Relaxed structures from a DFT study of these cases:
- GeCl4 adsorbed on Ge(100)-(2×1), with one H on each dimer atom
- the reaction GeCl4 → GeCl3* + Cl* on Ge(100)-(2×1), with one H on each dimer atom
- the reaction Ge-H* + GeCl4 → Ge-Cl* + GeHCl3 on Ge(100)-(2×1), with one H on each dimer atom
- the reaction Ge-H* + GeCl4 → Ge-GeCl3* + HCl on Ge(100)-(2×1), with one H on each dimer atom

They can include metastable forms and reference structures, such as a clean host or a free molecule. Learned potentials proposed many of the starting structures, and made any amorphous part.

A slab (Cl4Ge57H24), relaxed in r2SCAN+rVV10 with the first 32 atoms held:
85
Lattice="11.3135 0 0 0 11.3135 0 0 0 30" pbc="T T F"
H 3.677 0.848 6.007
H 9.331 0.846 6
H 4.808 1.98 6.007
H 10.467 1.982 6
H 0.846 3.674 6
H 6.505 3.677 6.007
H 1.982 4.811 6
H 7.637 4.808 6.007
H 3.674 6.503 6
H 9.334 6.505 6.007
H 4.811 7.639 6
H 10.465 7.637 6.007
H 0.848 9.334 6.007
H 6.503 9.331 6
H 1.98 10.465 6.007
H 7.639 10.467 6
Ge 2.828 0 6.937
Ge 8.485 0 6.937
Ge 0 2.828 6.937
Ge 5.657 2.828 6.937
Ge 2.828 5.657 6.937
Ge 8.485 5.657 6.937
Ge 0 8.485 6.937
Ge 5.657 8.485 6.937
Ge 1.414 1.414 8.352
Ge 7.071 1.414 8.352
Ge 4.243 4.243 8.352
Ge 9.899 4.243 8.352
Ge 1.414 7.071 8.352
Ge 7.071 7.071 8.352
Ge 4.243 9.899 8.352
Ge 9.899 9.899 8.352
Ge 11.29 0.021 9.757
Ge 2.807 2.85 9.758
Ge 8.506 2.805 9.757
Ge 0.021 5.636 9.758
Ge 5.636 5.68 9.757
Ge 2.852 8.464 9.757
Ge 8.462 8.508 9.76
Ge 5.68 11.291 9.759
Ge 4.243 1.413 11.085
Ge 7.071 4.242 11.08
Ge 9.898 7.072 11.085
Ge 1.414 9.899 11.08
Ge 9.891 1.406 11.252
Ge 1.414 4.243 11.25
Ge 4.25 7.079 11.252
Ge 7.071 9.899 11.259
Ge 5.66 2.828 12.444
Ge 8.482 5.657 12.444
Ge 0 8.489 12.444
Ge 2.828 11.31 12.444
Ge 11.307 2.821 12.698
Ge 2.835 5.664 12.698
Ge 5.661 8.489 12.726
Ge 8.481 11.309 12.727
Ge 1.485 1.331 13.988
Ge 6.983 1.499 14.014
Ge 4.326 4.172 13.988
Ge 9.817 4.314 13.987
Ge 7.158 6.986 14.014
Ge 1.344 7.154 13.988
Ge 9.984 9.812 14.015
Ge 4.158 9.987 14.014
Ge 3.332 2.325 15.236
Ge 10.81 6.16 15.236
Ge 5.089 0.567 15.252
Ge 7.956 3.364 15.263
Ge 6.186 5.122 15.263
Ge 9.052 7.917 15.252
Ge 2.294 9.014 15.263
Ge 0.535 10.785 15.263
H 5.405 0.252 16.72
H 2.959 2.698 16.681
H 8.342 3 16.706
H 5.801 5.486 16.707
H 11.183 5.787 16.681
H 8.736 8.233 16.719
H 2.657 8.629 16.707
H 0.172 11.17 16.707
Cl 5.831 8.661 17.439
Cl 8.315 11.139 17.428
Ge 7.074 9.904 18.626
Cl 5.854 11.132 19.843
Cl 8.296 8.686 19.85

A slab (Cl4Ge57H24), relaxed in r2SCAN+rVV10 with the first 32 atoms held:
85
Lattice="11.3135 0 0 0 11.3135 0 0 0 30" pbc="T T F"
H 3.677 0.848 6.007
H 9.331 0.846 6
H 4.808 1.98 6.007
H 10.467 1.982 6
H 0.846 3.674 6
H 6.505 3.677 6.007
H 1.982 4.811 6
H 7.637 4.808 6.007
H 3.674 6.503 6
H 9.334 6.505 6.007
H 4.811 7.639 6
H 10.465 7.637 6.007
H 0.848 9.334 6.007
H 6.503 9.331 6
H 1.98 10.465 6.007
H 7.639 10.467 6
Ge 2.828 0 6.937
Ge 8.485 0 6.937
Ge 0 2.828 6.937
Ge 5.657 2.828 6.937
Ge 2.828 5.657 6.937
Ge 8.485 5.657 6.937
Ge 0 8.485 6.937
Ge 5.657 8.485 6.937
Ge 1.414 1.414 8.352
Ge 7.071 1.414 8.352
Ge 4.243 4.243 8.352
Ge 9.899 4.243 8.352
Ge 1.414 7.071 8.352
Ge 7.071 7.071 8.352
Ge 4.243 9.899 8.352
Ge 9.899 9.899 8.352
Ge 11.292 0.021 9.758
Ge 8.506 2.807 9.759
Ge 2.807 2.852 9.756
Ge 0.024 5.636 9.757
Ge 5.634 5.68 9.76
Ge 2.851 8.463 9.76
Ge 8.461 8.506 9.757
Ge 5.678 11.29 9.757
Ge 4.242 1.414 11.081
Ge 7.07 4.244 11.085
Ge 9.899 7.071 11.081
Ge 1.415 9.899 11.085
Ge 9.899 1.414 11.251
Ge 1.422 4.25 11.252
Ge 4.242 7.071 11.26
Ge 7.064 9.892 11.252
Ge 2.831 0.001 12.444
Ge 5.653 2.828 12.444
Ge 8.484 5.66 12.444
Ge 0 8.483 12.444
Ge 0.007 2.835 12.699
Ge 2.833 5.66 12.727
Ge 5.653 8.481 12.727
Ge 8.479 11.306 12.7
Ge 1.497 1.343 13.989
Ge 6.988 1.485 13.988
Ge 4.331 4.158 14.015
Ge 9.828 4.326 13.987
Ge 7.155 6.983 14.015
Ge 1.329 7.158 14.013
Ge 9.97 9.817 13.989
Ge 4.155 9.985 14.013
Ge 7.982 3.332 15.236
Ge 2.262 9.051 15.249
Ge 0.505 10.808 15.238
Ge 5.128 0.535 15.263
Ge 3.357 2.294 15.263
Ge 6.224 5.089 15.254
Ge 10.779 6.185 15.262
Ge 9.02 7.956 15.264
H 5.514 0.169 16.706
H 2.972 2.659 16.707
H 8.357 2.958 16.68
H 5.908 5.405 16.722
H 11.146 5.798 16.705
H 8.657 8.342 16.708
H 2.579 8.734 16.716
H 0.133 11.182 16.683
Cl 3.004 5.828 17.433
Cl 5.486 8.31 17.431
Ge 4.208 7.106 18.623
Cl 2.954 8.362 19.774
Cl 5.396 5.92 19.91

A slab (Cl4Ge57H24), relaxed in r2SCAN+rVV10 with the first 32 atoms held:
85
Lattice="11.3135 0 0 0 11.3135 0 0 0 30" pbc="T T F"
H 3.677 0.848 6.007
H 9.331 0.846 6
H 4.808 1.98 6.007
H 10.467 1.982 6
H 0.846 3.674 6
H 6.505 3.677 6.007
H 1.982 4.811 6
H 7.637 4.808 6.007
H 3.674 6.503 6
H 9.334 6.505 6.007
H 4.811 7.639 6
H 10.465 7.637 6.007
H 0.848 9.334 6.007
H 6.503 9.331 6
H 1.98 10.465 6.007
H 7.639 10.467 6
Ge 2.828 0 6.937
Ge 8.485 0 6.937
Ge 0 2.828 6.937
Ge 5.657 2.828 6.937
Ge 2.828 5.657 6.937
Ge 8.485 5.657 6.937
Ge 0 8.485 6.937
Ge 5.657 8.485 6.937
Ge 1.414 1.414 8.352
Ge 7.071 1.414 8.352
Ge 4.243 4.243 8.352
Ge 9.899 4.243 8.352
Ge 1.414 7.071 8.352
Ge 7.071 7.071 8.352
Ge 4.243 9.899 8.352
Ge 9.899 9.899 8.352
Ge 11.291 0.021 9.758
Ge 8.505 2.806 9.758
Ge 2.807 2.852 9.758
Ge 0.025 5.635 9.756
Ge 5.633 5.679 9.759
Ge 2.85 8.46 9.757
Ge 8.464 8.508 9.759
Ge 5.679 11.294 9.757
Ge 4.244 1.417 11.084
Ge 7.067 4.241 11.085
Ge 9.906 7.072 11.08
Ge 1.414 9.895 11.081
Ge 9.897 1.415 11.252
Ge 1.416 4.246 11.255
Ge 4.239 7.068 11.256
Ge 7.07 9.902 11.251
Ge 8.491 5.655 12.433
Ge 2.83 11.308 12.436
Ge 5.65 2.833 12.455
Ge 0.002 8.483 12.45
Ge 8.483 0.003 12.713
Ge 0 2.83 12.707
Ge 2.827 5.657 12.726
Ge 5.654 8.488 12.706
Ge 1.496 1.328 13.983
Ge 6.987 1.498 14.006
Ge 4.319 4.16 14.025
Ge 9.818 4.326 13.998
Ge 7.158 6.991 13.978
Ge 1.332 7.156 14.018
Ge 9.98 9.819 14.001
Ge 4.16 9.981 13.999
Ge 6.203 5.136 15.244
Ge 5.124 0.528 15.262
Ge 3.349 2.28 15.259
Ge 7.956 3.363 15.26
Ge 10.77 6.191 15.263
Ge 9.007 7.957 15.254
Ge 2.296 9.029 15.266
Ge 0.529 10.79 15.254
H 5.497 0.15 16.706
H 2.93 2.609 16.698
H 8.333 2.994 16.705
H 5.875 5.57 16.679
H 11.121 5.811 16.711
H 8.619 8.329 16.695
H 2.677 8.677 16.713
H 0.154 11.177 16.695
Cl 2.801 5.598 17.471
Cl 5.183 3.366 18.704
Ge 4.072 5.126 19.101
Cl 5.391 6.743 19.45
Cl 2.88 4.809 20.819

A slab (Cl4Ge57H24), relaxed in r2SCAN+rVV10 with the first 32 atoms held:
85
Lattice="11.3135 0 0 0 11.3135 0 0 0 30" pbc="T T F"
H 3.677 0.848 6.007
H 9.331 0.846 6
H 4.808 1.98 6.007
H 10.467 1.982 6
H 0.846 3.674 6
H 6.505 3.677 6.007
H 1.982 4.811 6
H 7.637 4.808 6.007
H 3.674 6.503 6
H 9.334 6.505 6.007
H 4.811 7.639 6
H 10.465 7.637 6.007
H 0.848 9.334 6.007
H 6.503 9.331 6
H 1.98 10.465 6.007
H 7.639 10.467 6
Ge 2.828 0 6.937
Ge 8.485 0 6.937
Ge 0 2.828 6.937
Ge 5.657 2.828 6.937
Ge 2.828 5.657 6.937
Ge 8.485 5.657 6.937
Ge 0 8.485 6.937
Ge 5.657 8.485 6.937
Ge 1.414 1.414 8.352
Ge 7.071 1.414 8.352
Ge 4.243 4.243 8.352
Ge 9.899 4.243 8.352
Ge 1.414 7.071 8.352
Ge 7.071 7.071 8.352
Ge 4.243 9.899 8.352
Ge 9.899 9.899 8.352
Ge 5.645 5.649 9.747
Ge 11.303 0.018 9.762
Ge 8.49 2.811 9.761
Ge 2.8 2.857 9.763
Ge 0.026 5.63 9.761
Ge 2.835 8.495 9.752
Ge 8.469 8.506 9.757
Ge 5.684 11.289 9.762
Ge 4.242 1.418 11.083
Ge 7.045 4.212 11.129
Ge 9.908 7.072 11.081
Ge 1.434 9.936 11.137
Ge 9.896 1.415 11.224
Ge 4.234 7.063 11.162
Ge 1.409 4.238 11.272
Ge 7.084 9.902 11.254
Ge 8.493 5.643 12.432
Ge 2.879 0.046 12.523
Ge 5.611 2.786 12.521
Ge 0.006 8.492 12.454
Ge 5.658 8.415 12.617
Ge 8.509 0.017 12.711
Ge 11.288 2.8 12.713
Ge 2.838 5.714 12.66
Ge 4.176 9.849 13.932
Ge 4.33 4.268 13.983
Ge 9.801 4.315 14.004
Ge 7.165 6.992 13.959
Ge 1.327 7.148 14.006
Ge 10 9.83 14.012
Ge 1.463 1.329 14.068
Ge 7.016 1.492 14.051
H 1.471 4.215 15.245
Ge 9.008 7.963 15.239
Ge 2.596 3.146 15.269
Ge 7.939 3.388 15.308
Ge 6.197 5.18 15.273
Ge 10.761 6.187 15.253
Ge 2.321 8.979 15.281
Ge 0.555 10.746 15.319
Ge 5.733 11.115 15.281
H 6.732 10.194 16.008
H 8.328 3.024 16.747
H 5.805 5.628 16.683
H 11.109 5.82 16.699
H 8.602 8.328 16.675
H 2.737 8.599 16.706
H 0.174 11.111 16.759
Cl 4.432 0.487 16.909
Ge 3.007 3.44 17.658
Cl 2.405 5.494 18.034
Cl 5.001 3.405 18.47
Cl 1.79 2.189 18.916

A slab (Cl4Ge57H24), relaxed in r2SCAN+rVV10 with the first 32 atoms held:
85
Lattice="11.3135 0 0 0 11.3135 0 0 0 30" pbc="T T F"
H 3.677 0.848 6.007
H 9.331 0.846 6
H 4.808 1.98 6.007
H 10.467 1.982 6
H 0.846 3.674 6
H 6.505 3.677 6.007
H 1.982 4.811 6
H 7.637 4.808 6.007
H 3.674 6.503 6
H 9.334 6.505 6.007
H 4.811 7.639 6
H 10.465 7.637 6.007
H 0.848 9.334 6.007
H 6.503 9.331 6
H 1.98 10.465 6.007
H 7.639 10.467 6
Ge 2.828 0 6.937
Ge 8.485 0 6.937
Ge 0 2.828 6.937
Ge 5.657 2.828 6.937
Ge 2.828 5.657 6.937
Ge 8.485 5.657 6.937
Ge 0 8.485 6.937
Ge 5.657 8.485 6.937
Ge 1.414 1.414 8.352
Ge 7.071 1.414 8.352
Ge 4.243 4.243 8.352
Ge 9.899 4.243 8.352
Ge 1.414 7.071 8.352
Ge 7.071 7.071 8.352
Ge 4.243 9.899 8.352
Ge 9.899 9.899 8.352
Ge 11.292 0.021 9.758
Ge 8.506 2.807 9.758
Ge 2.807 2.852 9.757
Ge 0.023 5.636 9.757
Ge 5.634 5.68 9.76
Ge 2.851 8.462 9.759
Ge 8.462 8.506 9.757
Ge 5.678 11.29 9.757
Ge 4.243 1.414 11.08
Ge 7.07 4.243 11.085
Ge 9.899 7.071 11.081
Ge 1.415 9.899 11.085
Ge 9.9 1.414 11.25
Ge 1.421 4.25 11.252
Ge 4.243 7.071 11.259
Ge 7.064 9.892 11.252
Ge 2.831 0 12.444
Ge 5.654 2.828 12.444
Ge 8.486 5.66 12.445
Ge 0 8.482 12.444
Ge 0.006 2.835 12.7
Ge 2.832 5.661 12.724
Ge 5.653 8.482 12.726
Ge 8.478 11.307 12.699
Ge 1.497 1.343 13.989
Ge 6.988 1.486 13.989
Ge 4.329 4.157 14.012
Ge 9.828 4.325 13.99
Ge 7.156 6.984 14.014
Ge 1.33 7.159 14.013
Ge 9.971 9.816 13.988
Ge 4.155 9.984 14.014
Ge 7.978 3.335 15.24
Ge 6.221 5.091 15.25
Ge 0.506 10.808 15.238
Ge 5.128 0.534 15.263
Ge 3.358 2.294 15.263
Ge 10.78 6.186 15.263
Ge 9.021 7.956 15.264
Ge 2.263 9.051 15.252
H 5.512 0.171 16.707
H 2.975 2.659 16.707
H 8.35 2.961 16.685
H 5.903 5.407 16.716
H 11.144 5.802 16.708
H 8.657 8.34 16.708
H 2.58 8.732 16.718
H 0.134 11.178 16.684
Cl 2.997 5.837 17.426
Cl 5.479 8.322 17.418
Ge 4.262 7.059 18.613
Cl 5.51 5.819 19.79
Cl 3.065 8.26 19.878

A slab (Cl4Ge57H24), relaxed in r2SCAN+rVV10 with the first 32 atoms held:
85
Lattice="11.3135 0 0 0 11.3135 0 0 0 30" pbc="T T F"
H 3.677 0.848 6.007
H 9.331 0.846 6
H 4.808 1.98 6.007
H 10.467 1.982 6
H 0.846 3.674 6
H 6.505 3.677 6.007
H 1.982 4.811 6
H 7.637 4.808 6.007
H 3.674 6.503 6
H 9.334 6.505 6.007
H 4.811 7.639 6
H 10.465 7.637 6.007
H 0.848 9.334 6.007
H 6.503 9.331 6
H 1.98 10.465 6.007
H 7.639 10.467 6
Ge 2.828 0 6.937
Ge 8.485 0 6.937
Ge 0 2.828 6.937
Ge 5.657 2.828 6.937
Ge 2.828 5.657 6.937
Ge 8.485 5.657 6.937
Ge 0 8.485 6.937
Ge 5.657 8.485 6.937
Ge 1.414 1.414 8.352
Ge 7.071 1.414 8.352
Ge 4.243 4.243 8.352
Ge 9.899 4.243 8.352
Ge 1.414 7.071 8.352
Ge 7.071 7.071 8.352
Ge 4.243 9.899 8.352
Ge 9.899 9.899 8.352
Ge 11.292 0.022 9.758
Ge 2.806 2.849 9.757
Ge 8.507 2.808 9.758
Ge 0.02 5.635 9.757
Ge 5.635 5.681 9.758
Ge 2.853 8.464 9.757
Ge 8.461 8.507 9.758
Ge 5.679 11.288 9.756
Ge 4.241 1.408 11.079
Ge 7.073 4.247 11.083
Ge 9.897 7.07 11.083
Ge 1.419 9.901 11.082
Ge 9.899 1.415 11.252
Ge 1.412 4.243 11.25
Ge 4.246 7.075 11.256
Ge 7.068 9.897 11.256
Ge 5.658 2.823 12.431
Ge 0.004 8.484 12.435
Ge 8.481 5.663 12.452
Ge 2.83 11.312 12.451
Ge 8.484 -0.001 12.707
Ge 11.312 2.83 12.711
Ge 2.827 5.659 12.705
Ge 5.657 8.487 12.727
Ge 1.495 1.335 14.001
Ge 6.988 1.496 13.994
Ge 4.323 4.156 13.977
Ge 9.816 4.326 14.001
Ge 7.155 6.993 14.022
Ge 1.333 7.154 13.996
Ge 9.985 9.816 13.986
Ge 4.158 9.983 14.02
Ge 6.181 5.11 15.242
Ge 5.123 0.547 15.262
Ge 3.356 2.309 15.253
Ge 7.954 3.355 15.255
Ge 10.788 6.187 15.256
Ge 9.034 7.961 15.26
Ge 2.284 9.017 15.265
Ge 0.523 10.785 15.254
H 5.507 0.2 16.71
H 2.984 2.695 16.695
H 8.324 2.978 16.7
H 5.758 5.439 16.68
H 11.167 5.811 16.7
H 8.704 8.37 16.701
H 2.632 8.635 16.712
H 0.138 11.16 16.695
Cl 5.688 8.549 17.43
Cl 7.838 6.182 18.815
Ge 6.053 7.289 19.095
Cl 4.417 5.97 19.347
Cl 6.258 8.487 20.827

A slab (Cl4Ge57H24), relaxed in r2SCAN+rVV10 with the first 32 atoms held:
85
Lattice="11.3135 0 0 0 11.3135 0 0 0 30" pbc="T T F"
H 3.677 0.849 6.007
H 9.331 0.846 6
H 4.808 1.98 6.007
H 10.467 1.982 6
H 0.846 3.674 6
H 6.505 3.677 6.007
H 1.982 4.811 6
H 7.637 4.808 6.007
H 3.674 6.503 6
H 9.334 6.505 6.007
H 4.811 7.639 6
H 10.465 7.637 6.007
H 0.849 9.334 6.007
H 6.503 9.331 6
H 1.98 10.465 6.007
H 7.639 10.467 6
Ge 2.828 0 6.937
Ge 8.485 0 6.937
Ge 0 2.828 6.937
Ge 5.657 2.828 6.937
Ge 2.828 5.657 6.937
Ge 8.485 5.657 6.937
Ge 0 8.485 6.937
Ge 5.657 8.485 6.937
Ge 1.414 1.414 8.352
Ge 7.071 1.414 8.352
Ge 4.243 4.243 8.352
Ge 9.899 4.243 8.352
Ge 1.414 7.071 8.352
Ge 7.071 7.071 8.352
Ge 4.243 9.899 8.352
Ge 9.899 9.899 8.352
Ge 5.668 0.004 9.754
Ge 11.296 0.017 9.758
Ge 2.827 2.844 9.752
Ge 8.512 2.801 9.763
Ge 11.309 5.646 9.754
Ge 5.627 5.686 9.763
Ge 2.854 8.459 9.765
Ge 8.47 8.487 9.753
Ge 4.266 1.446 11.131
Ge 7.068 4.244 11.082
Ge 9.867 7.047 11.132
Ge 1.417 9.895 11.089
Ge 1.414 4.247 11.187
Ge 7.067 9.899 11.189
Ge 9.907 1.406 11.257
Ge 4.243 7.07 11.277
Ge 2.84 0.002 12.448
Ge 5.702 2.873 12.52
Ge 8.44 5.611 12.52
Ge 11.311 8.472 12.451
Ge 0.053 2.836 12.662
Ge 2.781 5.632 12.683
Ge 5.681 8.53 12.685
Ge 8.477 11.262 12.665
Ge 1.506 1.335 13.993
Ge 7.002 1.414 13.987
Ge 4.243 4.145 14.02
Ge 9.902 4.312 13.983
Ge 1.329 7.148 14.01
Ge 7.168 7.068 14.025
Ge 9.978 9.807 13.996
Ge 4.165 9.985 14.006
H 4.26 7.054 15.01
Ge 5.352 5.958 15.215
Ge 0.521 10.793 15.24
Ge 5.132 0.516 15.294
Ge 3.353 2.27 15.305
Ge 8.611 2.708 15.273
Ge 10.798 6.18 15.294
Ge 9.044 7.959 15.308
Ge 2.284 9.031 15.252
H 9.551 1.766 16.049
H 5.526 0.141 16.729
H 2.964 2.659 16.736
H 11.167 5.778 16.728
H 8.654 8.344 16.741
H 2.634 8.687 16.701
H 0.139 11.179 16.678
Cl 7.544 3.782 16.852
Ge 4.988 6.255 17.602
Cl 2.855 5.918 17.844
Cl 5.349 8.366 17.955
Cl 5.882 5.258 19.269

A slab (ClGe56H23), relaxed in r2SCAN+rVV10 with the first 32 atoms held:
80
Lattice="11.3135 0 0 0 11.3135 0 0 0 30" pbc="T T F"
H 3.677 0.849 6.007
H 9.331 0.846 6
H 4.808 1.98 6.007
H 10.467 1.982 6
H 0.846 3.674 6
H 6.505 3.677 6.007
H 1.982 4.811 6
H 7.637 4.808 6.007
H 3.674 6.503 6
H 9.334 6.505 6.007
H 4.811 7.639 6
H 10.465 7.637 6.007
H 0.849 9.334 6.007
H 6.503 9.331 6
H 1.98 10.465 6.007
H 7.639 10.467 6
Ge 2.828 0 6.937
Ge 8.485 0 6.937
Ge 0 2.828 6.937
Ge 5.657 2.828 6.937
Ge 2.828 5.657 6.937
Ge 8.485 5.657 6.937
Ge 0 8.485 6.937
Ge 5.657 8.485 6.937
Ge 1.414 1.414 8.352
Ge 7.071 1.414 8.352
Ge 4.243 4.243 8.352
Ge 9.899 4.243 8.352
Ge 1.414 7.071 8.352
Ge 7.071 7.071 8.352
Ge 4.243 9.899 8.352
Ge 9.899 9.899 8.352
Ge 11.291 0.021 9.758
Ge 8.507 2.808 9.756
Ge 2.807 2.85 9.759
Ge 0.024 5.633 9.759
Ge 5.635 5.679 9.757
Ge 2.849 8.463 9.756
Ge 8.463 8.507 9.758
Ge 5.678 11.292 9.758
Ge 4.243 1.414 11.085
Ge 7.07 4.241 11.084
Ge 9.9 7.07 11.082
Ge 1.414 9.899 11.084
Ge 9.9 1.417 11.25
Ge 4.239 7.07 11.249
Ge 1.415 4.242 11.256
Ge 7.071 9.899 11.253
Ge 5.658 2.828 12.448
Ge 8.489 5.654 12.445
Ge 0.003 8.48 12.447
Ge 2.829 11.312 12.446
Ge 8.481 0.009 12.708
Ge 0.002 2.824 12.714
Ge 2.833 5.655 12.715
Ge 5.647 8.489 12.707
Ge 1.499 1.329 14.005
Ge 6.987 1.497 14.008
Ge 4.327 4.157 14.006
Ge 9.818 4.317 14.005
Ge 7.125 6.976 13.992
Ge 1.34 7.152 14.007
Ge 9.995 9.844 13.992
Ge 4.158 9.983 14.006
Ge 9.029 7.94 15.194
Ge 5.128 0.527 15.268
Ge 3.362 2.293 15.264
Ge 7.954 3.359 15.269
Ge 6.186 5.119 15.275
Ge 10.801 6.169 15.263
Ge 2.3 9.016 15.271
Ge 0.539 10.783 15.273
H 5.503 0.147 16.709
H 2.981 2.673 16.704
H 8.337 2.982 16.709
H 5.807 5.509 16.711
H 11.137 5.831 16.723
H 2.679 8.636 16.711
H 0.148 11.162 16.709
Cl 8.477 8.49 17.243

A slab (Cl3Ge57H23), relaxed in r2SCAN+rVV10 with the first 32 atoms held:
83
Lattice="11.3135 0 0 0 11.3135 0 0 0 30" pbc="T T F"
H 3.677 0.849 6.007
H 9.331 0.846 6
H 4.808 1.98 6.007
H 10.467 1.982 6
H 0.846 3.674 6
H 6.505 3.677 6.007
H 1.982 4.811 6
H 7.637 4.808 6.007
H 3.674 6.503 6
H 9.334 6.505 6.007
H 4.811 7.639 6
H 10.465 7.637 6.007
H 0.849 9.334 6.007
H 6.503 9.331 6
H 1.98 10.465 6.007
H 7.639 10.467 6
Ge 2.828 0 6.937
Ge 8.485 0 6.937
Ge 0 2.828 6.937
Ge 5.657 2.828 6.937
Ge 2.828 5.657 6.937
Ge 8.485 5.657 6.937
Ge 0 8.485 6.937
Ge 5.657 8.485 6.937
Ge 1.414 1.414 8.352
Ge 7.071 1.414 8.352
Ge 4.243 4.243 8.352
Ge 9.899 4.243 8.352
Ge 1.414 7.071 8.352
Ge 7.071 7.071 8.352
Ge 4.243 9.899 8.352
Ge 9.899 9.899 8.352
Ge 11.293 0.021 9.76
Ge 8.509 2.805 9.758
Ge 2.805 2.852 9.76
Ge 0.022 5.635 9.754
Ge 5.634 5.679 9.759
Ge 2.85 8.464 9.758
Ge 8.462 8.508 9.76
Ge 5.679 11.291 9.754
Ge 4.239 1.406 11.08
Ge 7.072 4.242 11.083
Ge 9.907 7.074 11.081
Ge 1.416 9.898 11.087
Ge 9.899 1.414 11.256
Ge 1.409 4.246 11.254
Ge 4.242 7.071 11.255
Ge 7.068 9.904 11.254
Ge 5.659 2.818 12.437
Ge 8.494 5.655 12.439
Ge 0.007 8.481 12.451
Ge 2.832 11.308 12.45
Ge 8.485 -0.001 12.716
Ge 0.001 2.829 12.716
Ge 2.815 5.668 12.714
Ge 5.645 8.498 12.713
Ge 1.498 1.331 13.999
Ge 6.979 1.489 14.009
Ge 4.293 4.136 13.974
Ge 9.824 4.335 14.009
Ge 7.175 7.022 13.977
Ge 1.336 7.161 14.025
Ge 9.983 9.816 13.999
Ge 4.153 9.979 14.023
Ge 6.198 5.114 15.155
Ge 5.124 0.524 15.277
Ge 3.358 2.284 15.273
Ge 7.968 3.346 15.269
Ge 10.789 6.19 15.278
Ge 9.029 7.957 15.274
Ge 2.286 9.029 15.286
Ge 0.524 10.79 15.258
H 5.509 0.156 16.717
H 2.978 2.665 16.708
H 8.297 3.017 16.732
H 11.156 5.806 16.719
H 8.648 8.338 16.709
H 2.639 8.681 16.734
H 0.136 11.178 16.694
Ge 5.342 5.943 17.279
Cl 3.186 5.696 17.389
Cl 5.631 8.087 17.459
Cl 6.137 5.07 19.077
